Relaxed structures from a DFT study of one Cu atom on free-standing pristine monolayer 1T-PtSe2

They can include metastable forms and reference structures, such as a clean host or a free molecule. Learned potentials proposed many of the starting structures, and made any amorphous part.

A slab (CuPt16Se32, net moment 1 μB), relaxed in r2SCAN+rVV10:
49
Lattice="14.737 0 0 -7.3685 12.7626 0 0 0 17" pbc="T T F"
Se 0.951 2.678 6.563
Se 4.608 2.656 6.57
Se 8.283 2.656 6.57
Se 11.94 2.678 6.563
Se -0.923 5.839 6.611
Se 2.759 5.856 6.571
Se 6.446 5.85 6.556
Se 10.131 5.856 6.571
Se -2.758 9.045 6.595
Se 0.912 9.045 6.595
Se 4.598 9.04 6.571
Se 8.293 9.039 6.571
Se -4.618 12.238 6.611
Se -0.923 12.224 6.595
Se 2.772 12.238 6.611
Se 6.445 12.195 6.564
Pt -0.923 1.596 7.8
Pt 2.777 1.62 7.924
Pt 6.446 1.599 7.903
Pt 10.115 1.619 7.924
Pt 0.946 4.788 7.924
Pt 4.6 4.785 7.89
Pt 8.291 4.785 7.891
Pt 11.945 4.788 7.924
Pt -0.923 7.976 7.927
Pt 2.763 7.976 7.903
Pt 6.446 7.982 7.891
Pt 10.128 7.976 7.904
Pt 4.616 11.144 7.924
Pt 8.275 11.143 7.924
Pt -2.766 11.169 7.927
Pt 0.92 11.169 7.926
Se 4.614 0.541 9.247
Se 8.277 0.541 9.247
Se 6.445 3.732 9.215
Se -2.777 6.918 9.247
Se 0.932 6.919 9.247
Se 4.611 6.909 9.215
Se 8.28 6.909 9.216
Se -4.609 10.092 9.247
Se 2.763 10.091 9.247
Se 0.898 0.545 9.262
Se 11.994 0.545 9.261
Se -0.923 3.698 9.262
Se 2.78 3.734 9.251
Se 10.111 3.734 9.251
Se -0.923 10.105 9.251
Se 6.445 10.083 9.251
Cu 13.814 1.595 10.444

A slab (CuPt16Se32, net moment 1 μB), relaxed in r2SCAN+rVV10:
49
Lattice="14.737 0 0 -7.3685 12.7626 0 0 0 17" pbc="T T F"
Se 4.634 2.677 6.542
Se 8.257 2.677 6.542
Se 6.445 5.816 6.543
Se 0.905 2.649 6.602
Se 11.986 2.649 6.602
Se -0.923 5.851 6.586
Se 2.755 5.854 6.577
Se 10.135 5.854 6.576
Se -2.765 9.041 6.586
Se 0.919 9.041 6.586
Se 4.606 9.059 6.602
Se 8.285 9.059 6.602
Se -4.624 12.225 6.602
Se -0.923 12.225 6.577
Se 2.778 12.225 6.602
Se 6.445 12.232 6.619
Pt -0.923 1.6 7.947
Pt 2.781 1.608 7.902
Pt 6.445 1.601 7.884
Pt 10.11 1.608 7.902
Pt 0.92 4.788 7.912
Pt 4.608 4.785 7.884
Pt 8.283 4.785 7.884
Pt 11.971 4.788 7.912
Pt -0.923 7.978 7.913
Pt 2.761 7.976 7.912
Pt 6.445 7.955 7.902
Pt 10.13 7.976 7.912
Pt -6.446 11.166 7.947
Pt -2.764 11.169 7.912
Pt 0.918 11.168 7.912
Pt 4.599 11.166 7.947
Se 4.616 0.543 9.225
Se 8.275 0.543 9.225
Se 2.776 3.729 9.225
Se 6.446 3.724 9.213
Se 10.114 3.729 9.225
Se -2.767 6.913 9.238
Se 0.921 6.913 9.238
Se 4.606 6.898 9.225
Se 8.285 6.898 9.225
Se -0.923 10.107 9.238
Se 0.897 0.52 9.323
Se 11.994 0.52 9.323
Se -0.923 3.736 9.25
Se -4.597 10.099 9.25
Se 2.751 10.099 9.25
Se 6.445 10.13 9.323
Cu 6.446 12.232 10.458

A slab (CuPt16Se32, net moment 1 μB), relaxed in r2SCAN+rVV10:
49
Lattice="14.737 0 0 -7.3685 12.7626 0 0 0 17" pbc="T T F"
Se 8.281 2.698 6.538
Se 11.905 2.698 6.538
Se 10.093 5.837 6.539
Se 0.897 2.671 6.597
Se 4.55 2.669 6.599
Se -0.955 5.875 6.572
Se 2.724 5.872 6.582
Se 6.402 5.876 6.572
Se -2.806 9.081 6.598
Se 0.882 9.062 6.581
Se 4.566 9.062 6.582
Se 8.254 9.082 6.599
Se -0.977 12.246 6.596
Se 2.724 12.247 6.572
Se 6.424 12.245 6.596
Se -4.645 12.254 6.613
Pt 2.723 1.622 7.944
Pt 6.427 1.628 7.898
Pt 10.092 1.623 7.88
Pt 13.757 1.629 7.897
Pt 0.881 4.81 7.907
Pt 4.567 4.809 7.908
Pt 8.255 4.806 7.88
Pt 11.93 4.806 7.88
Pt -0.96 7.998 7.907
Pt 2.724 7.999 7.909
Pt 6.408 7.998 7.908
Pt 10.092 7.978 7.899
Pt -2.799 11.188 7.94
Pt 0.883 11.19 7.907
Pt 4.564 11.19 7.907
Pt 8.246 11.189 7.942
Se 8.262 0.564 9.22
Se 11.922 0.565 9.22
Se 10.092 3.745 9.209
Se -0.976 3.75 9.22
Se 2.724 3.757 9.246
Se 6.423 3.75 9.22
Se -2.805 6.92 9.221
Se 0.88 6.934 9.233
Se 4.568 6.934 9.233
Se 8.253 6.92 9.221
Se -0.95 10.121 9.245
Se 2.724 10.128 9.233
Se 6.397 10.12 9.246
Se 0.9 0.542 9.315
Se 4.545 0.538 9.317
Se -4.643 10.158 9.319
Cu -4.653 12.265 10.462

A slab (CuPt16Se32, net moment 1 μB), relaxed in r2SCAN+rVV10:
49
Lattice="14.737 0 0 -7.3685 12.7626 0 0 0 17" pbc="T T F"
Cu 11.971 0.532 6.541
Se 11.972 2.634 7.679
Se 2.784 12.245 7.679
Se 6.423 12.245 7.679
Se 0.93 2.666 7.752
Se 4.603 2.658 7.764
Se 8.277 2.666 7.752
Se -0.926 5.866 7.777
Se 2.759 5.852 7.764
Se 6.447 5.852 7.764
Se 10.132 5.867 7.777
Se -2.765 9.041 7.788
Se 0.904 9.036 7.777
Se 4.603 9.029 7.752
Se 8.303 9.035 7.777
Se -4.595 12.222 7.777
Se -0.935 12.222 7.777
Pt -0.92 1.599 9.055
Pt 2.763 1.596 9.089
Pt 6.444 1.596 9.09
Pt 10.126 1.598 9.055
Pt -2.765 4.809 9.099
Pt 0.92 4.788 9.09
Pt 4.603 4.787 9.088
Pt 8.287 4.788 9.089
Pt -4.603 7.98 9.117
Pt -0.927 7.98 9.117
Pt 2.76 7.977 9.09
Pt 6.446 7.977 9.089
Pt -6.43 11.157 9.099
Pt -2.765 11.163 9.117
Pt 0.9 11.157 9.099
Pt 4.603 11.164 9.055
Se 0.902 0.54 10.399
Se 4.603 0.539 10.425
Se 8.304 0.54 10.399
Se 11.972 0.533 10.383
Se -0.925 3.706 10.4
Se 2.762 3.724 10.415
Se 6.445 3.724 10.415
Se 10.132 3.705 10.399
Se 0.925 6.911 10.425
Se 4.603 6.914 10.415
Se 8.282 6.911 10.425
Se 2.776 10.116 10.4
Se 6.431 10.116 10.399
Se -2.765 6.949 10.459
Se -4.576 10.087 10.459
Se -0.954 10.087 10.459

A slab (CuPt16Se32, net moment 1 μB), relaxed in r2SCAN+rVV10:
49
Lattice="14.737 0 0 -7.3685 12.7626 0 0 0 17" pbc="T T F"
Cu 13.788 1.156 6.675
Se 6.418 11.682 7.019
Se 4.548 8.961 7.422
Se 8.286 8.961 7.424
Se -4.624 12.232 7.445
Se 2.722 12.232 7.444
Se 4.567 2.64 7.489
Se 8.267 2.64 7.49
Se 2.721 5.839 7.501
Se 6.417 5.8 7.474
Se 10.112 5.839 7.501
Se -0.952 5.868 7.526
Se -2.792 9.033 7.5
Se 0.889 9.033 7.5
Se -0.951 12.221 7.485
Se 0.839 2.646 7.55
Se 11.995 2.647 7.551
Pt 4.583 11.128 8.691
Pt 8.252 11.127 8.692
Pt 2.72 1.565 8.815
Pt 6.417 1.583 8.817
Pt 10.114 1.565 8.815
Pt 4.568 4.764 8.815
Pt 8.266 4.764 8.816
Pt 6.417 7.941 8.762
Pt -0.951 7.992 8.844
Pt 2.732 7.971 8.825
Pt 10.102 7.971 8.825
Pt -2.798 11.168 8.808
Pt 0.896 11.168 8.807
Pt -2.78 4.816 8.862
Pt 0.876 4.815 8.861
Pt -0.951 1.705 9.101
Se 6.417 10.09 10.029
Se 0.887 0.446 10.127
Se 11.948 0.446 10.126
Se 4.559 0.528 10.13
Se 8.275 0.528 10.13
Se 6.417 3.708 10.139
Se 4.585 6.903 10.125
Se 8.249 6.903 10.125
Se -4.677 10.135 10.112
Se -0.951 10.12 10.15
Se 2.775 10.135 10.111
Se 2.724 3.702 10.154
Se 10.11 3.702 10.155
Se -2.792 6.93 10.181
Se 0.89 6.928 10.18
Se -0.952 3.943 10.325
